Relaxed structures: amorphous Ge47Sb14Te31Se8

A learned potential made each cell by melting and quenching, and DFT then relaxed it at 0 K.

A cell of the glass, with its volume free (47 Ge, 14 Sb, 8 Se and 31 Te atoms), relaxed in r2SCAN+rVV10:
100
Lattice="14.3011 0 0 0 14.3011 0 0 0 14.3011" pbc="T T T"
Te 7.8 12.472 0.099
Ge 3.478 4.798 0.406
Sb 8.172 8.28 0.409
Sb 2.254 1.211 0.525
Ge 12.646 2.11 0.454
Ge 10.538 0.878 0.846
Ge 13.428 4.456 0.973
Se 8.403 2.124 1.236
Se 1.556 7.62 1.237
Se 3.723 13.428 1.28
Ge 2.575 11.259 1.371
Te 14.128 0.272 1.664
Sb 9.63 6.084 1.707
Ge 8.855 10.647 1.75
Se 6.119 7.401 1.955
Sb 7.022 4.836 2.081
Ge 7.003 0.063 2.156
Sb 11.702 11.036 2.502
Te 2.961 2.956 2.716
Sb 13.705 7.665 2.745
Ge 10.85 13.644 2.808
Ge 0.299 3.366 3.04
Te 0.266 11.565 3.428
Ge 7.296 10.607 3.727
Te 11.088 3.111 3.752
Se 8.716 13.772 3.875
Te 3.392 7.102 4.019
Ge 7.06 8.212 4.059
Te 4.782 11.486 4.113
Te 9.537 7.301 4.248
Ge 12.02 0.798 4.54
Ge 0.786 9.195 4.496
Te 6.063 1.887 4.715
Ge 7.221 4.287 4.747
Te 14.031 5.479 4.654
Ge 0.027 1.7 4.914
Te 2.248 0.284 4.995
Te 11.044 11.168 5.446
Ge 5.318 7.705 5.723
Ge 1.995 6.004 5.915
Ge 8.463 10.867 5.912
Ge 13.31 9.854 6.074
Sb 9.55 4.337 6.191
Ge 4.368 9.992 6.322
Ge 5.674 5.344 6.399
Sb 3.404 3.902 6.686
Te 10.867 0.005 6.866
Ge 7.037 0.85 6.916
Ge 7.36 12.694 7.147
Te 14.09 3.056 7.231
Ge 1.726 13.496 7.27
Ge 9.196 2 7.458
Se 12.959 7.887 7.528
Te 8.428 8.748 7.468
Ge 0.34 11.416 7.505
Ge 1.078 7.563 7.645
Ge 2.201 9.776 7.668
Ge 5.413 11.448 8.012
Te 7.433 5.072 8.275
Ge 0.505 0.942 8.584
Ge 3.802 13.281 8.667
Sb 5.205 1.311 8.772
Te 4.663 7.457 8.997
Ge 6.463 9.446 9.124
Sb 12.441 0.018 9.437
Ge 2.775 4.143 9.364
Te 8.578 12.819 9.439
Ge 13.605 11.894 9.704
Te 10.706 6.352 9.779
Te 0.972 6.148 9.926
Te 9.578 2.807 9.988
Te 11.428 10.447 10.181
Ge 12.739 8.02 10.261
Sb 2.958 9.928 10.316
Sb 5.097 5.013 10.544
Ge 6.662 14.251 10.569
Te 1.926 1.678 10.703
Ge 12.168 3.598 10.886
Ge 2.82 13.482 10.953
Ge 1.168 11.665 11.327
Te 7.327 9.588 11.56
Ge 8.413 1.229 11.74
Ge 2.055 7.845 11.69
Te 12.786 1.158 12.244
Ge 4.997 10.712 12.18
Ge 10.083 6.353 12.382
Sb 5 13.392 12.568
Te 4.192 6.721 12.653
Sb 10.22 13.849 12.839
Ge 10.974 9.964 12.914
Se 11.017 4.145 12.974
Te 7.577 5.411 13.044
Te 4.737 2.656 13.183
Ge 7.386 2.814 13.336
Te 12.499 7.793 13.408
Te 1.119 4.106 13.49
Ge 0.646 8.661 13.565
Ge 0.867 11.138 13.731
Te 12.607 11.806 14.007
Se 4.137 9.818 14.19

A cell of the glass, with its volume free (47 Ge, 14 Sb, 8 Se and 31 Te atoms), relaxed in r2SCAN+rVV10:
100
Lattice="14.3515 0 0 0 14.3515 0 0 0 14.3515" pbc="T T T"
Se 3.881 7.505 0.045
Te 6.077 3.585 0.175
Te 9.852 5.657 0.37
Sb 12.034 10.747 0.447
Ge 7.812 11.647 0.36
Te 7.258 14.228 0.428
Se 13.197 3.248 0.482
Ge 8.58 7.988 0.463
Te 0.134 7.175 0.845
Ge 2.511 6.44 1.695
Te 1.11 0.079 1.753
Ge 10.173 9.332 1.814
Ge 11.004 0.1 1.903
Ge 13.164 1.315 2.028
Te 2.307 10.694 1.975
Te 2.472 3.751 2.107
Ge 13.473 5.166 2.123
Te 6.572 7.765 2.225
Te 9.339 2.078 2.482
Ge 11.158 5.762 2.659
Sb 4.995 11.417 2.671
Ge 12.881 11.135 2.931
Sb 8.603 11.246 2.874
Te 4.786 14.239 2.887
Ge 0.709 12.306 3.24
Ge 7.982 5.916 3.482
Ge 10.875 12.566 3.489
Ge 10.822 7.954 3.806
Ge 0.643 4.54 4.026
Te 3.122 7.482 4.015
Ge 10.823 3.71 4.072
Te 5.986 4.196 4.193
Sb 13.381 8.803 4.202
Te 13.2 2.45 4.454
Sb 7.926 0.286 4.641
Ge 8.741 7.509 5.315
Ge 3.806 14.144 5.257
Ge 1.772 12.743 5.425
Sb 5.281 10.657 5.576
Ge 3.842 5.459 5.673
Te 10.431 13.846 5.729
Te 3.192 2.211 5.839
Ge 7.541 2.808 5.83
Sb 8.627 10.028 6.232
Ge 9.734 3.872 6.334
Te 13.239 10.578 6.402
Te 13.358 6.151 6.456
Te 2.56 10.502 6.523
Te 5.848 13.208 6.688
Se 0.19 13.994 6.668
Te 5.317 7.22 7.087
Ge 9.564 6.18 7.227
Ge 1.381 7.167 7.346
Ge 11.047 9.703 7.442
Ge 1.652 1.246 7.727
Ge 11.577 7.324 7.927
Te 10.561 2.102 8.093
Te 6.327 2.989 8.229
Sb 14.332 3.173 8.729
Te 2.21 4.925 8.735
Sb 7.069 10.158 8.715
Sb 8.613 12.616 8.842
Ge 6.217 5.636 8.933
Se 3.213 14.348 9.041
Ge 1.988 12.215 9.2
Ge 8.455 6.48 9.394
Ge 10.857 11.217 9.383
Te 0.496 8.57 9.563
Se 13.027 12.187 9.635
Ge 8.569 2.59 9.735
Ge 12.591 7.385 10.185
Ge 3.96 11.355 10.532
Ge 8.282 8.711 10.644
Sb 12.304 0.107 10.755
Ge 3.998 3.039 10.773
Se 9.262 4.685 10.789
Te 4.051 8.74 10.817
Te 0.303 1.643 11.102
Se 5.162 5.318 11.082
Ge 1.379 6.139 11.174
Te 13.263 5.135 11.298
Ge 10.166 10.132 11.45
Ge 7.927 13.077 11.358
Ge 7.914 1.168 11.738
Ge 5.709 12.229 12.066
Te 2.002 12.206 12.196
Ge 5.644 2.036 12.427
Te 11.801 8.414 12.486
Ge 2.241 8.086 12.692
Te 10.136 2.058 12.831
Te 2.577 4.253 12.803
Sb 6.713 8.285 12.784
Ge 7.223 5.319 12.856
Sb 0.344 10.035 12.92
Ge 9.484 12.004 12.974
Se 13.034 13.847 13.192
Sb 4.643 14.172 13.556
Ge 10.729 14.025 13.824
Ge 5.693 10.544 13.968
Ge 1.238 2.466 14.252

A cell of the glass, with its volume free (47 Ge, 14 Sb, 8 Se and 31 Te atoms), relaxed in r2SCAN+rVV10:
100
Lattice="14.3294 0 0 0 14.3294 0 0 0 14.3294" pbc="T T T"
Sb 3.054 3.821 0.435
Sb 10.855 7.261 0.352
Sb 12.982 0.707 0.468
Te 12.591 12.153 0.648
Ge 5.712 3.888 0.934
Ge 3.05 8.482 1.07
Sb 13.282 8.698 1.068
Ge 3.123 0.75 1.319
Te 9.632 3.248 1.303
Ge 10.119 11.508 1.557
Te 0.971 6.697 1.675
Te 6.055 10.998 1.909
Te 5.932 6.29 2.001
Ge 9.055 13.732 2.029
Ge 10.952 1.077 2.205
Ge 4.058 12.81 2.176
Sb 7.193 2.245 2.553
Te 0.955 0.376 2.82
Te 10.571 6.243 2.974
Te 1.959 11.551 3.339
Ge 3.115 9.26 3.431
Ge 12.123 8.3 3.471
Ge 10.406 10.098 3.622
Te 13.78 3.765 3.664
Se 5.21 14.106 3.941
Te 3.608 3.488 3.988
Ge 7.399 13.019 4.04
Sb 8.171 8.733 4.086
Ge 11.338 2.55 4.248
Ge 1.482 7.557 4.175
Se 7.278 4.094 4.559
Ge 1.319 2.106 4.929
Ge 2.949 5.8 5.197
Ge 13.627 7.578 5.34
Ge 4.751 9.447 5.252
Ge 6.855 10.774 5.288
Ge 5.67 2.433 5.666
Ge 11.056 11.262 5.67
Te 8.37 0.505 5.867
Te 12.6 0.836 5.85
Te 13.654 11.557 5.866
Ge 13.443 5.125 5.997
Te 5.174 6.94 6.002
Ge 9.339 3.699 6.102
Se 10.429 5.99 6.166
Ge 10.564 13.597 6.437
Ge 8.961 7.892 6.512
Te 2.616 12.81 6.743
Te 1.522 4.649 7.036
Ge 3.461 10.393 7.136
Ge 13.777 9.254 7.201
Se 10.736 9.541 7.4
Se 1.889 8.669 7.652
Se 5.597 3.812 7.853
Ge 7.951 4.64 8.041
Te 7.321 10.765 7.985
Sb 12.148 3.659 8.121
Ge 13.588 13.634 8.406
Sb 7.332 7.237 8.626
Te 2.647 1.607 8.734
Te 6.532 14.057 8.816
Ge 4.943 10.679 9.107
Te 10.883 13.352 9.05
Ge 2.638 13.315 9.341
Ge 5.259 1.895 9.377
Te 13.109 5.908 9.615
Ge 1.522 5.635 9.813
Ge 9.924 10.662 9.76
Sb 13.531 1.764 9.871
Sb 0.092 9.667 9.903
Te 9.269 3.327 9.969
Te 9.753 7.527 10.004
Ge 4.823 12.784 10.401
Ge 1.371 3.169 10.606
Te 4.826 8.577 10.643
Sb 0.371 12.501 10.608
Se 4.468 5.106 10.822
Ge 5.142 2.881 11.617
Ge 9.761 5.394 11.575
Ge 2.293 9.204 11.616
Te 12.027 9.946 11.643
Sb 11.637 1.597 12.231
Te 9.07 12.474 12.276
Ge 11.875 12.637 12.317
Ge 12.109 6.009 12.382
Ge 2.855 2.395 12.485
Te 1.385 6.816 12.462
Se 7.748 5.898 12.78
Ge 4.514 12.498 12.938
Ge 3.756 5.794 13.012
Ge 6.952 3.657 13.132
Ge 9.072 2.346 13.208
Te 2.171 14.262 13.182
Te 13.07 3.738 13.462
Sb 6.311 10.027 13.59
Te 5.9 0.373 13.721
Sb 9.335 9.781 13.884
Ge 8.447 0.044 14.003
Te 2.024 10.452 13.999
Ge 5.063 7.586 14.229

A cell of the glass, with its volume free (47 Ge, 14 Sb, 8 Se and 31 Te atoms), relaxed in r2SCAN+rVV10:
100
Lattice="14.3696 0 0 0 14.3696 0 0 0 14.3696" pbc="T T T"
Ge 4.292 0.657 0.024
Ge 10.375 10.619 0.006
Te 10.219 4.349 0.613
Sb 8.736 0.397 0.741
Ge 0.848 1.902 0.827
Sb 14.126 8.483 1.496
Te 13.527 12.587 1.647
Ge 6.214 1.073 1.652
Sb 12.716 2.206 1.746
Te 2.711 6.045 1.842
Te 6.207 8.353 1.855
Sb 2.55 8.858 2.1
Ge 8.941 2.671 2.287
Se 6.649 3.376 2.307
Ge 9.447 11.051 2.291
Ge 14.278 5.837 2.407
Ge 9.113 6.644 2.626
Te 2.619 2.214 2.746
Ge 7.05 10.623 2.943
Ge 9.657 13.465 2.869
Ge 12.026 14.288 2.988
Ge 13.299 10.466 3.182
Te 4.894 11.96 3.366
Ge 9.61 8.944 3.679
Ge 5.86 0.004 3.941
Te 11.214 5.692 4.147
Ge 3.885 4.997 4.219
Ge 9.918 3.416 4.675
Se 1.516 13.188 4.689
Ge 12.95 3.024 4.792
Ge 11.756 9.383 4.786
Ge 1.146 2.816 4.873
Te 7.74 5.072 4.861
Ge 0.644 10.929 4.901
Sb 2.074 8.708 5.002
Te 8.309 14.254 4.96
Te 4.983 7.406 5.083
Se 7.9 9.873 5.106
Te 13.712 7.594 5.224
Se 1.752 5.062 5.537
Te 12.161 0.507 5.635
Ge 4.911 0.721 6.31
Ge 14.333 13.62 6.453
Ge 2.515 1.601 6.643
Te 5.542 3.832 6.635
Te 11.219 11.072 6.742
Sb 8.555 6.7 7.113
Ge 13.783 11.334 7.06
Ge 5.873 6.379 7.319
Te 3.475 10.747 7.321
Ge 10.289 2.809 7.36
Te 12.885 3.581 7.579
Ge 4.623 13.089 7.829
Ge 2.318 7.15 8.084
Te 7.278 12.294 8.101
Se 0.925 0.536 8.173
Sb 12.704 6.328 8.345
Te 3.202 3.468 8.46
Te 6.904 1.388 8.55
Ge 9.121 4.615 8.687
Sb 6.216 9.618 8.661
Ge 2.048 9.385 9.186
Ge 10.018 1.091 9.403
Ge 0.129 10.908 9.393
Te 4.599 6.799 9.549
Ge 10.21 11.162 9.822
Te 11.892 13.486 9.767
Ge 7.016 3.764 9.882
Te 0.606 6.163 10.001
Te 8.497 8.387 10.128
Ge 3.55 13.674 10.05
Ge 7.695 13.877 10.324
Sb 10.866 5.636 10.479
Ge 3.197 1.738 10.554
Te 12.43 9.762 10.643
Ge 1.345 12.646 10.79
Ge 5.383 10.605 10.99
Sb 0.533 2.434 11.077
Sb 11.409 2.821 11.179
Ge 3.176 9.625 11.376
Ge 5.495 13.047 11.416
Te 8.467 2.641 11.904
Ge 0.118 -0.001 12.121
Ge 7.353 9.679 12.1
Te 4.941 2.418 12.433
Te 8.969 11.745 12.411
Ge 12.095 13.822 12.486
Se 1.889 11.184 12.658
Ge 8.886 5.177 12.755
Sb 0.261 7.928 12.872
Te 3.072 7.54 12.957
Te 6.386 5.922 13.321
Sb 1.594 3.78 13.393
Sb 12.81 11.302 13.425
Se 5.331 12.865 13.789
Ge 11.037 1.684 13.871
Te 13.657 5.402 13.871
Ge 7.503 8.145 14.011
Se 1.501 14.213 14.111
Te 10.189 7.972 14.311

A cell of the glass, with its volume free (47 Ge, 14 Sb, 8 Se and 31 Te atoms), relaxed in r2SCAN+rVV10:
100
Lattice="14.3083 0 0 0 14.3083 0 0 0 14.3083" pbc="T T T"
Te 2.011 8.026 0.115
Ge 9.071 0.498 0.205
Ge 7.377 4.343 0.636
Se 5.075 1.411 0.727
Te 8.804 6.541 0.794
Ge 13.756 2.475 1.079
Ge 1.669 3.558 1.235
Sb 3.787 11.82 1.15
Ge 12.289 12.777 1.164
Sb 6.519 10.586 1.345
Ge 1.931 5.994 1.786
Ge 4.398 5.893 1.851
Te 10.416 9.56 1.909
Te 0.124 0.062 1.965
Te 12.464 5.923 2.048
Ge 2.348 9.755 2.147
Sb 13.93 9.717 2.198
Te 11.704 3.31 2.604
Sb 5.848 8.05 2.633
Te 9.331 0.222 2.808
Sb 7.081 3.043 2.997
Ge 7.044 12.934 3.071
Ge 11.002 11.897 3.196
Ge 2.586 2.787 3.413
Ge 4.725 4.139 3.519
Ge 3.713 12.925 3.645
Se 8.687 4.938 3.93
Ge 1.975 0.391 4.04
Ge 3.752 8.926 4.05
Ge 1.238 6.33 4.19
Ge 7.902 7.231 4.191
Ge 11.593 6.799 4.41
Te 13.613 11.59 4.401
Se 5.53 14.306 4.39
Ge 9.913 8.747 4.524
Ge 12.957 0.037 4.669
Se 7.723 11.086 4.694
Te 13.853 8.099 5.075
Ge 12.683 2.943 5.291
Te 0.975 3.934 5.257
Ge 3.789 11.065 5.268
Ge 4.673 5.428 5.59
Ge 2.992 7.2 5.617
Te 10.573 13.986 6.033
Se 11.77 5.105 6.146
Ge 6.668 6.662 6.193
Ge 5.974 10.917 6.315
Te 0.835 0.172 6.405
Ge 10.46 11.202 6.388
Sb 9.096 3.242 6.798
Te 6.493 2.108 7.336
Te 2.275 10.974 7.336
Ge 4.679 3.94 7.474
Ge 6.094 8.677 7.465
Ge 8.355 5.652 7.642
Ge 9.922 7.619 7.565
Ge 2.186 8.333 7.701
Te 6.453 12.669 8.23
Ge 12.22 13.808 8.335
Ge 14.001 7.985 8.446
Te 12.226 10.854 8.418
Sb 2.44 2.829 8.475
Ge 8.957 11.367 8.461
Te 12.778 2.454 8.597
Sb 3.267 0.12 8.797
Se 0.626 5.636 8.787
Se 8.112 8.957 8.838
Ge 5.091 5.554 9.29
Sb 4.295 8.181 9.425
Sb 10.182 2.855 9.515
Te 11.281 6.734 9.733
Te 9.837 14.211 9.835
Se 7.409 5.406 9.873
Ge 5.832 10.863 10.228
Ge 10.188 10.846 10.721
Te 13.882 13.193 10.704
Te 3.566 3.934 10.859
Sb 1.712 6.37 10.969
Te 0.258 9.154 10.994
Sb 0.043 1.678 11.221
Te 7.04 2.29 11.369
Ge 3.588 14.137 11.392
Te 3.604 11.552 11.549
Ge 11.4 12.91 11.613
Ge 7.796 11.244 11.749
Sb 10.432 8.299 11.868
Ge 7.983 7.053 12.602
Te 14.015 5.322 12.672
Ge 5.575 0.652 12.771
Te 10.843 3.902 13.034
Te 6.453 9.232 13.027
Ge 12.55 1.926 13.237
Sb 13.119 8.076 13.178
Te 1.81 0.32 13.324
Ge 8.535 2.717 13.479
Te 7.235 13.06 13.698
Ge 11.3 14.176 13.714
Ge 3.283 2.678 13.766
Te 5.206 5.273 13.751
Te 13.854 11.266 14.043

A cell of the glass, with its volume free (47 Ge, 14 Sb, 8 Se and 31 Te atoms), relaxed in r2SCAN+rVV10:
100
Lattice="14.2324 0 0 0 14.2324 0 0 0 14.2324" pbc="T T T"
Sb 4.941 7.027 0.414
Te 11.573 4.344 0.511
Ge 7.879 4.84 0.689
Ge 9.346 2.87 0.848
Ge 14.197 14.047 0.751
Te 0.064 9.573 0.97
Te 4.288 10.094 1.014
Te 2.457 1.668 1.061
Sb 0.559 5.333 1.502
Te 8.675 11.575 1.682
Te 10.584 8.758 1.95
Se 12.449 1.025 1.975
Ge 4.617 3.009 2.003
Ge 12.859 7.271 2.358
Ge 2.208 9.263 2.605
Te 2.776 6.591 2.722
Se 0.983 12.762 2.795
Ge 4.925 12.885 2.831
Ge 8.814 1.551 2.993
Te 6.224 1.039 3.233
Te 7.302 5.339 3.275
Ge 13.627 10.883 3.288
Te 6.357 8.726 3.544
Ge 6.848 11.328 3.509
Te 11.285 5.336 3.746
Ge 0.637 3.941 3.841
Ge 13.465 1.856 3.961
Ge 3.062 3.138 4.146
Ge 9.314 7.471 4.055
Ge 11.497 12.038 4.227
Ge 10.083 14.2 4.435
Ge 8.348 3.346 4.74
Te 13.909 8.145 4.659
Ge 0.492 14.128 4.771
Ge 2.343 10.518 5.042
Ge 2.638 0.975 5.431
Ge 11.53 1.656 5.51
Sb 13.501 5.493 5.643
Te 4.315 13.127 5.563
Ge 8.032 11.349 5.654
Sb 10.371 10.049 5.757
Ge 13.219 12.571 6.01
Te 4.341 4.463 6.084
Sb 5.795 7.931 6.243
Ge 8.451 13.691 6.232
Te 2.904 8.269 6.327
Ge 6.45 2.934 6.368
Sb 10.418 3.904 6.476
Ge 6.228 0.473 6.629
Ge 0.488 10.773 6.904
Ge 0.484 3.091 7.053
Te 6.304 10.471 7.414
Te 8.647 7.019 7.517
Te 12.209 0.161 7.611
Se 1.47 5.305 7.821
Te 2.374 1.326 8.092
Sb 12.109 7.254 8.12
Ge 10.214 10.9 8.383
Te 2.304 11.862 8.543
Ge 6.989 3.423 8.728
Ge 13.755 9.292 8.728
Sb 9.353 13.519 8.746
Sb 9.407 2.402 8.786
Te 12.906 3.159 9.028
Ge 3.382 9.384 8.981
Ge 3.546 3.588 9.142
Te 6.053 13.936 9.189
Ge 13.849 5.615 9.335
Ge 8.978 8.923 9.418
Ge 7.45 5.688 9.465
Se 5.441 6.92 9.867
Ge 12.156 10.715 10.002
Se 1.318 8.479 10.102
Se 13.267 12.848 10.268
Sb 5.565 2.144 10.576
Ge 0.562 1.503 10.672
Sb 10.879 7.476 10.773
Ge 6.754 8.762 10.766
Ge 10.031 3.497 11.169
Te 4.996 10.693 11.204
Ge 1.241 11.858 11.15
Ge 8.98 5.683 11.465
Se 2.528 14.035 11.556
Te 2.012 3.559 11.732
Te 8.846 11.558 11.793
Ge 11.384 14.04 11.841
Sb 0.008 5.577 11.992
Ge 12.25 3.68 12.288
Sb 11.221 10.199 12.546
Se 13.215 1.482 12.665
Te 3.012 7.247 12.66
Te 9.003 1.641 12.799
Ge 2.922 9.923 12.886
Te 7.299 8.351 13.338
Te 5.669 4.328 13.598
Te 5.974 14.044 13.646
Ge 9.411 6.594 13.844
Ge 6.851 11.35 13.791
Te 11.83 12.612 14.123
Sb 3.285 13.48 14.059
